Relaxed structures from a DFT study of an O vacancy in amorphous In-Ga-Zn oxide (In:Ga:Zn = 1:3:2)

They can include metastable forms and reference structures, such as a clean host or a free molecule. Learned potentials proposed many of the starting structures, and made any amorphous part.

A periodic cell (Ga36In12O95Zn24, charge +2), relaxed in r2SCAN:
167
Lattice="12.777 0 0 0 12.777 0 0 0 12.777" pbc="T T T"
O 10.393 1.105 0.34
O 2.761 7.321 0.346
Ga 6.702 2.45 0.356
O 0.404 9.447 0.38
O 8.807 11.244 0.361
O 0.65 12.645 0.363
Ga 2.4 5.384 0.81
O 5.111 8.561 0.839
O 3.094 10.339 0.84
O 1.389 3.131 1.148
O 3.558 1.006 1.175
O 9.698 6.179 1.2
Zn 1.191 10.992 1.223
O 5.79 11.53 1.312
Ga 7.47 12.227 1.258
In 11.7 5.714 1.36
Zn 1.608 1.093 1.499
Zn 8.095 5.06 1.474
Ga 6.703 7.871 1.6
O 6.483 6.035 1.671
O 0.933 5.922 1.843
Ga 3.47 8.724 1.756
O 3.726 4.701 1.855
In 9.779 9.862 1.927
Zn 11.391 0.5 1.955
Zn 4.091 2.79 2.036
O 6.064 2.488 2.07
O 11.358 11.341 2.2
In 4.012 11.981 2.317
O 8.044 8.855 2.511
O 11.441 3.976 2.603
Ga 0.378 3.306 2.688
O 8.514 3.761 2.792
O 0.21 1.454 2.875
O 8.099 11.872 2.929
O 1.917 12.03 2.869
O 3.253 7.478 3.094
In 4.941 5.899 3.172
O 11.235 8.925 3.225
O 10.161 1.233 3.265
Ga 10.056 3.006 3.38
O 3.709 10.113 3.455
Ga 6.967 3.139 3.563
O 6.011 7.78 3.582
O 3.334 2.317 3.783
Ga 11.876 10.593 3.809
In 1.484 6.429 3.911
O 5.221 12.675 3.912
O 1.075 4.172 4.139
O 12.11 6.42 4.111
Ga 6.736 11.725 4.159
O 5.904 4.415 4.32
Zn 1.115 0.733 4.391
Ga 7.545 8.573 4.41
Zn 4.546 8.723 4.443
Zn 9.375 12.73 4.36
Ga 2.391 10.976 4.492
O 0.685 10.265 4.643
Ga 2.811 3.787 4.695
Ga 10.83 7.831 4.694
O 3.437 5.496 4.869
Zn 4.268 1.145 5.034
O 7.723 2.224 4.976
O 9.256 8.991 4.973
O 6.539 10.1 5.08
O 10.775 11.486 5.069
O 10.332 3.514 5.178
Ga 11.468 5.041 5.215
O 10.046 6.265 5.403
O 2.609 12.749 5.397
O 7.818 12.401 5.545
O 1.523 7.276 5.832
O 12.69 1.32 5.875
O 7.384 7.403 6.05
Ga 8.82 3.152 6.195
Zn 6.071 4.438 6.221
O 4.538 8.072 6.23
Zn 0.775 9.012 6.166
Ga 10.095 10.182 6.216
O 5.41 2.218 6.334
O 11.438 8.789 6.306
O 2.844 10.379 6.267
O 2.47 3.24 6.421
Ga 6.957 1.065 6.511
Ga 0.686 2.818 6.654
O 12.464 4.397 6.661
Ga 8.765 6.343 6.679
O 7.969 4.669 6.793
In 3.182 6.473 6.845
Ga 6.984 10.819 6.817
Ga 11.979 0.206 7.195
Ga 2.518 12.076 7.22
Ga 6.059 7.658 7.26
O 8.682 10.399 7.417
O 6.128 12.348 7.393
O 8.334 1.89 7.478
Zn 3.948 2.611 7.513
O 5.192 5.689 7.531
Ga 3.915 9.499 7.513
O 0.745 12.045 7.703
O 11.11 11.393 7.827
O 5.881 9.566 7.857
O 3.335 0.79 8.089
O 0.732 9.157 8.117
O 9.686 6.926 8.154
Zn 11.329 8.024 8.158
O 11.002 1.363 8.326
Zn 0.267 5.208 8.272
O 0.851 2.276 8.421
O 3.234 8.074 8.437
O 2.068 5.823 8.624
O 3.546 11.036 8.639
Ga 12.69 10.672 8.765
Zn 4.879 12.594 8.86
O 6.674 7.293 9.054
Ga 1.503 7.715 9.105
Zn 9.173 1.545 9.152
O 12.459 6.848 9.238
In 9.582 10.86 9.281
Zn 2.372 1.747 9.445
Ga 12.054 2.401 9.364
O 3.962 3.361 9.351
Ga 5.708 5.744 9.372
Zn 8.586 7.493 9.56
O 11.274 9.529 9.649
O 6.051 1.15 9.729
O 12.387 4.139 9.83
Zn 6.262 9.447 9.817
O 6.723 4.248 9.961
O 8.376 9.318 10.089
Ga 5.489 2.812 10.24
Zn 2.981 4.99 10.172
O 8.946 12.662 10.328
O 9.535 3.027 10.445
O 0.793 11.346 10.361
In 2.722 10.435 10.483
O 4.544 6.002 10.728
In 11.519 5.733 10.829
O 1.593 8.568 10.77
Zn 6.986 0.012 10.933
Ga 8.33 4.325 10.941
O 4.492 9.233 10.871
O 12.302 1.63 11.05
O 9.293 6.063 11.024
O 6.631 10.921 11.203
O 2.284 1.816 11.314
O 3.913 12.116 11.374
O 11.178 11.597 11.496
Ga 12.754 12.629 11.474
In 11.715 9.536 11.701
O 1.936 4.96 11.822
Zn 4.357 7.532 11.841
In 0.761 3.238 11.93
O 5.144 2.377 12.036
Zn 8.097 9.757 11.982
Ga 3.744 1.028 12.109
Zn 10.512 2.7 12.143
Ga 9.708 12.551 12.101
O 12.236 7.052 12.299
O 11.635 4.263 12.458
Ga 1.138 7.89 12.453
In 4.997 10.52 12.474
O 7.842 3.824 12.649
Ga 9.175 7.233 12.609
O 7.506 7.97 12.601
O 10.031 8.89 12.737
O 7.472 0.796 12.755

A periodic cell (Ga36In12O95Zn24, charge +2), relaxed in r2SCAN:
167
Lattice="12.777 0 0 0 12.777 0 0 0 12.777" pbc="T T T"
O 10.062 8.95 0.011
O 10.47 1.17 0.33
O 2.84 7.39 0.321
O 0.458 9.521 0.337
Ga 6.761 2.504 0.354
O 8.85 11.311 0.374
O 0.655 12.701 0.387
Ga 2.474 5.46 0.79
O 3.123 10.395 0.837
O 5.245 8.829 1.042
O 3.582 1.072 1.188
O 1.422 3.179 1.161
O 9.746 6.223 1.215
Zn 1.247 11.05 1.226
O 5.805 11.755 1.246
Ga 7.524 12.315 1.267
In 11.747 5.771 1.378
Zn 1.645 1.14 1.514
Zn 8.128 5.124 1.487
Ga 6.753 7.939 1.632
O 6.525 6.103 1.688
Ga 3.544 8.775 1.738
O 0.989 6.046 1.792
Zn 11.444 0.551 1.948
O 3.764 4.753 1.862
Zn 4.136 2.843 2.04
In 9.804 9.936 1.972
O 6.11 2.522 2.063
O 11.393 11.399 2.223
In 4.057 12.042 2.331
O 11.484 4.026 2.607
O 8.114 8.878 2.563
Ga 0.416 3.345 2.698
O 8.55 3.806 2.786
O 0.249 1.501 2.898
O 8.144 11.9 2.932
O 1.959 12.088 2.88
O 3.303 7.542 3.084
O 10.191 1.278 3.246
In 4.99 5.954 3.179
O 11.287 8.993 3.252
Ga 10.093 3.051 3.37
O 3.762 10.192 3.486
Ga 7.006 3.178 3.558
O 6.077 7.796 3.651
O 3.375 2.362 3.786
Ga 11.924 10.659 3.831
In 1.532 6.503 3.891
O 5.28 12.729 3.926
O 1.129 4.255 4.11
O 12.15 6.472 4.082
Ga 6.789 11.771 4.176
O 5.933 4.443 4.313
Zn 9.429 0.005 4.367
Zn 1.168 0.773 4.402
Ga 7.609 8.612 4.448
Zn 4.617 8.79 4.438
Ga 2.44 11.027 4.51
Ga 2.854 3.844 4.682
Ga 10.89 7.895 4.718
O 0.728 10.338 4.672
O 3.481 5.551 4.859
Zn 4.317 1.196 5.037
O 7.77 2.27 4.973
O 9.321 9.053 5.009
O 6.597 10.147 5.097
O 10.832 11.556 5.101
O 10.374 3.568 5.164
Ga 11.518 5.09 5.194
O 2.661 0.014 5.415
O 10.122 6.328 5.444
O 7.879 12.451 5.551
O 1.569 7.34 5.822
O 12.746 1.359 5.891
O 7.458 7.465 6.091
Ga 8.869 3.201 6.189
Zn 6.117 4.466 6.212
O 4.585 8.135 6.235
Zn 0.844 9.079 6.195
Ga 10.156 10.245 6.248
O 5.464 2.269 6.338
O 11.503 8.847 6.341
O 2.86 10.41 6.293
O 2.515 3.283 6.405
Ga 7.01 1.113 6.51
O 12.513 4.441 6.636
Ga 0.737 2.864 6.663
Ga 8.824 6.383 6.707
O 8.017 4.715 6.787
In 3.231 6.518 6.825
Ga 7.034 10.864 6.833
Ga 12.02 0.246 7.203
Ga 2.555 12.115 7.234
Ga 6.103 7.709 7.266
O 8.731 10.459 7.443
O 6.173 12.398 7.384
O 8.386 1.941 7.475
Zn 3.983 2.64 7.498
O 5.239 5.726 7.503
Ga 3.959 9.54 7.53
O 11.158 11.431 7.843
O 0.789 12.109 7.759
O 5.93 9.618 7.873
O 3.373 0.83 8.093
O 9.731 6.954 8.197
Zn 11.355 8.068 8.176
O 0.821 9.222 8.161
O 11.05 1.407 8.334
Zn 0.272 5.27 8.251
O 0.908 2.356 8.437
O 3.307 8.092 8.45
O 2.088 5.854 8.582
O 3.593 11.089 8.643
Ga 12.732 10.715 8.791
Zn 4.931 12.649 8.852
O 6.703 7.333 9.062
Ga 1.555 7.742 9.096
Zn 9.214 1.605 9.155
O 12.512 6.913 9.247
O 3.998 3.364 9.34
Ga 5.734 5.778 9.343
In 9.626 10.919 9.308
Ga 12.099 2.457 9.363
Zn 2.415 1.773 9.46
Zn 8.61 7.535 9.586
O 6.105 1.196 9.723
O 11.322 9.573 9.667
O 12.38 4.207 9.801
Zn 6.329 9.516 9.827
O 6.75 4.3 9.967
Zn 2.965 4.94 10.108
O 8.431 9.365 10.113
Ga 5.533 2.852 10.238
O 8.978 12.726 10.324
O 0.818 11.357 10.415
O 9.559 3.084 10.455
In 2.776 10.555 10.508
O 4.494 6.006 10.625
In 11.546 5.792 10.83
O 1.856 8.479 10.809
O 4.542 9.345 10.85
Zn 7.019 0.063 10.944
Ga 8.36 4.389 10.948
O 12.358 1.686 11.045
O 9.326 6.123 11.045
O 6.685 10.974 11.219
O 2.332 1.867 11.328
Zn 3.894 7.627 11.35
O 3.971 12.176 11.387
O 11.185 11.664 11.486
Ga 12.767 12.682 11.495
In 11.709 9.604 11.731
O 1.977 5.009 11.81
O 5.204 2.414 12.036
In 0.805 3.283 11.952
Zn 8.139 9.811 12.011
Ga 3.794 1.079 12.128
Zn 10.547 2.774 12.145
Ga 9.718 12.637 12.108
O 12.254 7.133 12.285
O 11.686 4.326 12.46
Ga 1.16 7.929 12.492
In 5.07 10.545 12.513
Ga 9.211 7.29 12.64
O 7.554 8.037 12.637
O 7.591 0.876 12.742
O 7.88 3.895 12.657

A periodic cell (Ga36In12O95Zn24, charge +2), relaxed in HSE06:
167
Lattice="12.777 0 0 0 12.777 0 0 0 12.777" pbc="T T T"
O 10.1 8.949 0.007
O 10.466 1.177 0.336
O 2.795 7.387 0.285
O 0.433 9.524 0.302
Ga 6.751 2.509 0.392
O 8.864 11.316 0.358
O 0.682 12.725 0.381
Ga 2.505 5.496 0.756
O 3.13 10.348 0.797
O 5.231 8.78 1.001
O 3.624 1.015 1.195
O 9.801 6.189 1.187
Zn 1.267 11.04 1.162
O 5.822 11.663 1.234
Ga 7.514 12.287 1.249
O 1.487 3.043 1.269
In 11.793 5.708 1.363
Zn 8.157 5.125 1.506
Ga 6.761 7.944 1.6
Zn 1.684 1.027 1.66
O 6.558 6.12 1.677
Ga 3.542 8.751 1.725
O 3.808 4.749 1.777
O 1.022 5.936 1.81
In 9.79 9.923 1.945
Zn 11.41 0.535 1.962
Zn 4.122 2.825 2.014
O 6.117 2.553 2.108
O 11.366 11.373 2.196
In 4.062 11.949 2.273
O 11.506 3.962 2.58
O 8.101 8.886 2.555
Ga 0.432 3.284 2.749
O 8.561 3.833 2.83
O 1.988 12.038 2.811
O 8.115 11.882 2.918
O 0.221 1.444 2.991
O 3.308 7.471 3.028
In 4.984 5.94 3.098
O 11.232 8.979 3.248
O 10.167 1.273 3.258
Ga 10.091 3.043 3.387
O 3.691 10.107 3.451
Ga 7.009 3.211 3.6
O 6.053 7.785 3.634
O 3.416 2.384 3.777
Ga 11.888 10.637 3.802
In 1.54 6.441 3.881
O 5.213 12.577 3.9
O 12.152 6.432 4.032
O 1.153 4.214 4.133
Ga 6.767 11.721 4.157
O 5.988 4.549 4.318
Zn 9.383 12.765 4.348
Ga 7.573 8.567 4.422
Zn 4.55 8.716 4.416
Ga 2.41 11.028 4.466
Zn 1.046 0.793 4.551
Ga 2.882 3.823 4.714
Ga 10.909 7.843 4.688
O 0.688 10.385 4.655
O 3.475 5.543 4.867
Zn 4.28 1.106 4.961
O 7.773 2.311 5.001
O 10.729 11.468 5.031
O 9.269 8.872 5.065
O 6.635 10.113 5.112
O 10.388 3.556 5.174
Ga 11.539 5.063 5.174
O 2.579 12.77 5.388
O 10.174 6.303 5.466
O 7.823 12.446 5.524
O 1.588 7.375 5.755
O 12.731 1.432 6.049
Zn 6.367 5.097 6.07
O 7.356 7.277 6.076
Ga 8.866 3.22 6.209
O 4.572 8.153 6.233
Zn 0.827 9.093 6.159
Ga 10.122 10.159 6.181
O 5.403 1.957 6.29
O 11.509 8.837 6.29
O 2.842 10.43 6.267
O 2.561 3.239 6.423
Ga 7.026 1.083 6.532
O 12.601 4.515 6.574
Ga 0.78 2.944 6.749
Ga 8.908 6.456 6.737
In 3.2 6.544 6.813
Ga 7.067 10.844 6.832
O 8.13 4.77 6.856
Ga 2.541 12.12 7.223
Ga 12.021 0.295 7.328
Ga 6.081 7.743 7.308
O 8.765 10.42 7.41
O 8.412 1.933 7.471
Zn 4.085 2.613 7.468
O 5.239 5.838 7.527
Ga 3.937 9.552 7.497
O 6.359 12.352 7.559
O 0.805 12.164 7.824
O 5.928 9.606 7.862
O 11.176 11.464 7.85
O 3.349 0.825 8.093
O 0.76 9.237 8.136
Zn 0.178 5.349 8.24
O 9.741 7.128 8.192
Zn 11.406 8.152 8.201
O 3.261 8.114 8.41
O 11.07 1.401 8.465
O 0.92 2.62 8.571
O 2.04 5.872 8.557
O 3.591 11.088 8.611
Ga 12.737 10.752 8.81
Zn 4.941 12.679 8.805
O 6.717 7.358 9.104
Ga 1.535 7.772 9.084
Zn 9.194 1.622 9.178
O 4.02 3.368 9.313
O 12.529 6.979 9.307
In 9.621 10.945 9.261
Zn 2.439 1.83 9.441
Ga 12.059 2.572 9.41
Ga 5.744 5.805 9.366
O 11.815 4.347 9.48
Zn 8.615 7.548 9.633
O 11.328 9.646 9.694
O 6.064 1.217 9.77
Zn 6.342 9.534 9.816
O 6.732 4.329 10.008
Zn 2.946 4.94 10.059
O 8.455 9.406 10.098
Ga 5.519 2.875 10.277
O 8.969 12.706 10.328
O 0.838 11.379 10.432
In 2.797 10.589 10.485
O 9.462 3.018 10.551
O 4.454 6.024 10.592
O 1.865 8.511 10.786
O 4.535 9.352 10.813
Zn 7.013 0.062 10.942
In 11.561 5.798 10.855
Ga 8.341 4.39 10.993
O 12.406 1.769 11.066
O 9.325 6.123 11.062
O 6.681 10.966 11.218
O 2.369 1.812 11.322
Zn 3.867 7.647 11.316
O 3.982 12.142 11.408
O 11.218 11.747 11.488
Ga 0.03 12.74 11.491
In 11.688 9.72 11.739
O 1.998 4.917 11.806
Zn 8.156 9.824 11.987
Ga 3.817 1.044 12.145
O 5.195 2.42 12.069
Zn 10.592 2.773 12.142
In 0.917 3.171 12.101
Ga 9.717 12.659 12.101
O 12.288 7.062 12.33
O 11.8 4.28 12.415
Ga 1.134 7.954 12.436
In 5.076 10.503 12.485
O 7.603 8.051 12.638
O 7.835 3.917 12.693
Ga 9.251 7.288 12.651
O 7.558 0.873 12.767

A periodic cell (Ga36In12O95Zn24, charge +2), relaxed in r2SCAN:
167
Lattice="12.777 0 0 0 12.777 0 0 0 12.777" pbc="T T T"
O 10.394 1.122 0.337
O 2.74 7.314 0.304
O 8.818 11.256 0.345
Ga 6.685 2.454 0.372
O 0.388 9.453 0.366
O 0.643 12.679 0.362
Ga 2.427 5.408 0.766
O 5.098 8.537 0.817
O 3.094 10.317 0.792
O 3.589 0.964 1.166
O 1.461 3.03 1.234
O 9.717 6.154 1.181
Zn 1.188 10.995 1.181
Ga 7.471 12.219 1.247
O 5.816 11.464 1.302
In 11.719 5.698 1.373
Zn 8.098 5.061 1.481
Zn 1.643 1.001 1.614
Ga 6.698 7.874 1.583
O 6.489 6.041 1.658
Ga 3.462 8.717 1.739
O 3.753 4.697 1.79
O 0.959 5.86 1.822
Zn 11.381 0.495 1.945
In 9.756 9.877 1.918
Zn 4.065 2.777 2.004
O 6.051 2.49 2.09
O 11.356 11.338 2.167
In 4.026 11.925 2.271
O 8.037 8.843 2.509
O 11.45 3.927 2.576
Ga 0.389 3.264 2.716
O 8.509 3.767 2.803
O 1.934 12.004 2.812
O 0.187 1.415 2.94
O 8.099 11.841 2.917
In 4.93 5.892 3.124
O 3.245 7.444 3.052
O 11.211 8.935 3.209
O 10.139 1.218 3.251
Ga 10.046 2.99 3.373
O 3.672 10.068 3.424
Ga 6.961 3.137 3.578
O 5.993 7.772 3.57
O 3.338 2.31 3.761
Ga 11.863 10.599 3.782
In 1.479 6.397 3.884
O 5.196 12.592 3.885
O 12.084 6.397 4.006
O 1.098 4.161 4.134
Ga 6.729 11.682 4.142
O 5.925 4.455 4.317
Ga 7.529 8.542 4.401
Zn 4.515 8.694 4.43
Zn 9.347 12.728 4.354
Zn 1.052 0.765 4.488
Ga 2.375 10.981 4.46
O 0.666 10.293 4.629
Ga 2.834 3.769 4.699
Ga 10.832 7.822 4.661
O 3.441 5.489 4.859
Zn 4.247 1.087 4.98
O 7.731 2.227 4.977
O 9.235 8.929 4.991
O 10.737 11.464 5.031
O 6.542 10.069 5.084
O 10.33 3.508 5.166
Ga 11.467 5.031 5.158
O 10.073 6.265 5.401
O 2.561 12.736 5.375
O 7.788 12.384 5.53
O 1.51 7.29 5.781
O 12.683 1.381 5.97
O 7.338 7.314 6.035
Zn 6.192 4.796 6.14
Zn 0.766 9.024 6.142
Ga 8.813 3.155 6.194
O 4.522 8.071 6.219
Ga 10.097 10.159 6.191
O 2.836 10.386 6.243
O 5.371 2.025 6.28
O 11.451 8.783 6.271
O 2.506 3.215 6.421
Ga 6.955 1.035 6.52
O 12.529 4.472 6.566
Ga 0.713 2.89 6.704
Ga 8.815 6.384 6.691
O 8.028 4.7 6.819
In 3.146 6.472 6.829
Ga 6.995 10.798 6.816
Ga 11.963 0.222 7.237
Ga 2.508 12.073 7.213
Ga 6.045 7.673 7.273
O 8.693 10.365 7.398
O 8.342 1.879 7.468
Zn 4.017 2.584 7.483
O 5.185 5.744 7.537
Ga 3.897 9.494 7.494
O 6.218 12.311 7.493
O 0.745 12.089 7.739
O 5.873 9.548 7.849
O 11.111 11.384 7.794
O 3.314 0.783 8.087
O 0.721 9.181 8.098
Zn 0.159 5.286 8.231
O 9.7 7.015 8.151
Zn 11.353 8.075 8.162
O 11.008 1.321 8.402
O 3.211 8.063 8.412
O 0.856 2.506 8.516
O 2.011 5.812 8.595
O 3.537 11.027 8.619
Ga 12.694 10.694 8.771
Zn 4.872 12.597 8.852
O 6.682 7.298 9.07
Ga 1.49 7.731 9.098
Zn 9.147 1.546 9.157
O 3.962 3.353 9.322
O 12.475 6.917 9.276
In 9.572 10.873 9.255
Zn 2.379 1.789 9.423
Ga 11.999 2.482 9.369
Ga 5.705 5.757 9.383
O 11.831 4.267 9.493
Zn 8.59 7.482 9.588
O 6.027 1.163 9.739
O 11.279 9.573 9.653
Zn 6.282 9.448 9.805
O 6.705 4.261 9.969
Zn 2.946 4.973 10.118
O 8.389 9.324 10.079
Ga 5.475 2.825 10.25
O 8.931 12.651 10.322
O 0.798 11.362 10.372
O 9.432 2.949 10.519
In 2.732 10.45 10.479
O 4.497 5.996 10.701
In 11.516 5.747 10.84
O 1.611 8.589 10.759
O 4.502 9.225 10.836
Zn 6.975 0.017 10.921
O 12.322 1.7 11.046
Ga 8.306 4.32 10.965
O 9.272 6.061 11.034
O 6.644 10.92 11.188
O 2.294 1.753 11.301
O 3.942 12.094 11.357
O 11.191 11.654 11.486
Ga 12.772 12.675 11.461
In 11.696 9.6 11.703
O 1.934 4.884 11.8
Zn 4.332 7.533 11.802
O 5.128 2.384 12.045
Zn 8.113 9.765 11.967
Ga 3.762 0.998 12.104
Zn 10.542 2.709 12.126
In 0.836 3.131 12.058
Ga 9.703 12.579 12.088
O 12.238 7.035 12.321
O 11.725 4.233 12.42
Ga 1.117 7.907 12.423
In 5.018 10.489 12.447
Ga 9.179 7.233 12.614
O 7.515 7.984 12.598
O 7.791 3.85 12.67
O 10.033 8.895 12.732
O 7.449 0.797 12.76

A periodic cell (Ga36In12O95Zn24, charge +2), relaxed in HSE06:
167
Lattice="12.777 0 0 0 12.777 0 0 0 12.777" pbc="T T T"
O 10.391 1.114 0.334
O 2.721 7.318 0.291
O 0.377 9.454 0.337
O 8.814 11.25 0.338
Ga 6.685 2.453 0.383
O 0.668 12.67 0.353
Ga 2.428 5.424 0.762
O 5.101 8.525 0.799
O 3.101 10.288 0.79
Zn 1.215 10.984 1.148
O 3.599 0.948 1.173
O 9.747 6.142 1.165
Ga 7.455 12.201 1.234
O 1.451 2.992 1.253
In 11.74 5.653 1.341
O 5.803 11.448 1.282
Zn 8.117 5.059 1.483
Zn 1.646 0.973 1.643
Ga 6.703 7.877 1.563
O 6.511 6.052 1.657
Ga 3.47 8.694 1.724
O 3.762 4.7 1.761
O 0.961 5.838 1.832
In 9.755 9.855 1.9
Zn 11.351 0.486 1.959
Zn 4.071 2.773 1.999
O 6.064 2.518 2.102
O 11.315 11.322 2.176
In 4.02 11.89 2.255
O 8.029 8.855 2.499
O 11.456 3.908 2.566
Ga 0.387 3.238 2.73
O 8.516 3.785 2.825
O 1.948 11.98 2.79
O 8.065 11.854 2.909
O 0.178 1.392 2.962
O 3.255 7.411 3.025
In 4.933 5.882 3.084
O 11.177 8.919 3.215
O 10.13 1.227 3.268
Ga 10.046 2.997 3.388
O 3.641 10.037 3.419
Ga 6.961 3.168 3.594
O 5.984 7.769 3.56
O 3.367 2.334 3.761
Ga 11.835 10.577 3.779
In 1.486 6.372 3.887
O 5.159 12.535 3.877
O 12.104 6.379 4.037
O 1.098 4.141 4.139
Ga 6.714 11.679 4.139
O 5.943 4.511 4.313
Zn 9.33 12.714 4.337
Ga 7.506 8.532 4.379
Zn 4.471 8.646 4.411
Ga 2.36 10.979 4.445
Zn 0.99 0.754 4.536
O 0.643 10.317 4.622
Ga 2.834 3.766 4.71
Ga 10.846 7.784 4.656
O 3.424 5.488 4.864
Zn 4.227 1.058 4.951
O 7.719 2.265 4.995
O 9.203 8.823 5.016
O 10.677 11.409 5.007
O 6.575 10.068 5.089
O 10.337 3.507 5.177
Ga 11.482 5.017 5.18
O 10.094 6.245 5.42
O 2.524 12.729 5.364
O 7.765 12.397 5.515
O 1.54 7.319 5.748
O 12.668 1.392 6.023
O 7.288 7.228 6.037
Zn 6.302 5.039 6.075
Zn 0.758 9.032 6.128
Ga 10.058 10.097 6.146
Ga 8.81 3.173 6.206
O 4.52 8.089 6.218
O 11.442 8.778 6.248
O 2.822 10.398 6.235
O 5.349 1.912 6.28
O 2.511 3.186 6.419
Ga 6.968 1.033 6.529
O 12.554 4.476 6.575
Ga 0.725 2.896 6.73
Ga 8.844 6.414 6.703
O 8.072 4.726 6.849
In 3.144 6.495 6.822
Ga 7.011 10.796 6.814
Ga 2.498 12.078 7.204
Ga 11.968 0.246 7.303
Ga 6.032 7.69 7.293
O 8.709 10.36 7.382
O 8.354 1.884 7.467
Zn 4.039 2.575 7.469
O 5.184 5.791 7.541
Ga 3.888 9.506 7.474
O 6.302 12.3 7.552
O 5.873 9.553 7.841
O 11.12 11.419 7.832
O 0.751 12.1 7.76
O 3.304 0.779 8.083
O 9.695 7.09 8.147
O 0.673 9.177 8.091
Zn 0.162 5.288 8.247
Zn 11.373 8.103 8.175
O 11.019 1.349 8.446
O 3.184 8.087 8.384
O 0.863 2.546 8.546
O 2.014 5.832 8.586
O 3.539 11.031 8.603
Ga 12.688 10.706 8.781
Zn 4.884 12.617 8.807
O 6.684 7.31 9.083
Ga 1.482 7.743 9.089
Zn 9.152 1.562 9.165
In 9.572 10.883 9.234
O 3.975 3.353 9.312
O 12.478 6.92 9.288
Zn 2.395 1.804 9.422
Ga 12.01 2.511 9.398
Ga 5.711 5.763 9.377
O 11.79 4.287 9.481
Zn 8.584 7.5 9.6
O 11.275 9.597 9.672
O 6.005 1.165 9.764
Zn 6.276 9.466 9.799
O 6.699 4.271 9.987
Zn 2.949 4.976 10.11
O 8.396 9.354 10.07
Ga 5.47 2.831 10.265
O 8.934 12.643 10.324
O 0.802 11.366 10.375
O 9.425 2.957 10.536
In 2.736 10.465 10.456
O 4.495 6.004 10.681
O 1.629 8.597 10.745
In 11.524 5.745 10.843
O 4.489 9.236 10.827
Zn 6.978 0.014 10.922
Ga 8.302 4.325 10.976
O 9.283 6.065 11.037
O 12.35 1.712 11.059
O 6.627 10.917 11.192
O 2.315 1.757 11.302
O 3.914 12.077 11.385
O 11.202 11.678 11.495
Ga 0.009 12.685 11.464
In 11.684 9.645 11.706
O 1.95 4.861 11.808
Zn 4.309 7.541 11.776
Zn 8.107 9.77 11.955
Ga 3.763 0.988 12.116
O 5.131 2.377 12.056
Zn 10.55 2.704 12.129
In 0.867 3.116 12.083
Ga 9.7 12.575 12.088
O 12.262 6.996 12.323
O 11.75 4.219 12.406
Ga 1.107 7.916 12.395
In 5.003 10.482 12.436
Ga 9.205 7.233 12.616
O 7.547 7.987 12.601
O 7.788 3.848 12.675
O 10.058 8.89 12.734
O 7.439 0.794 12.772
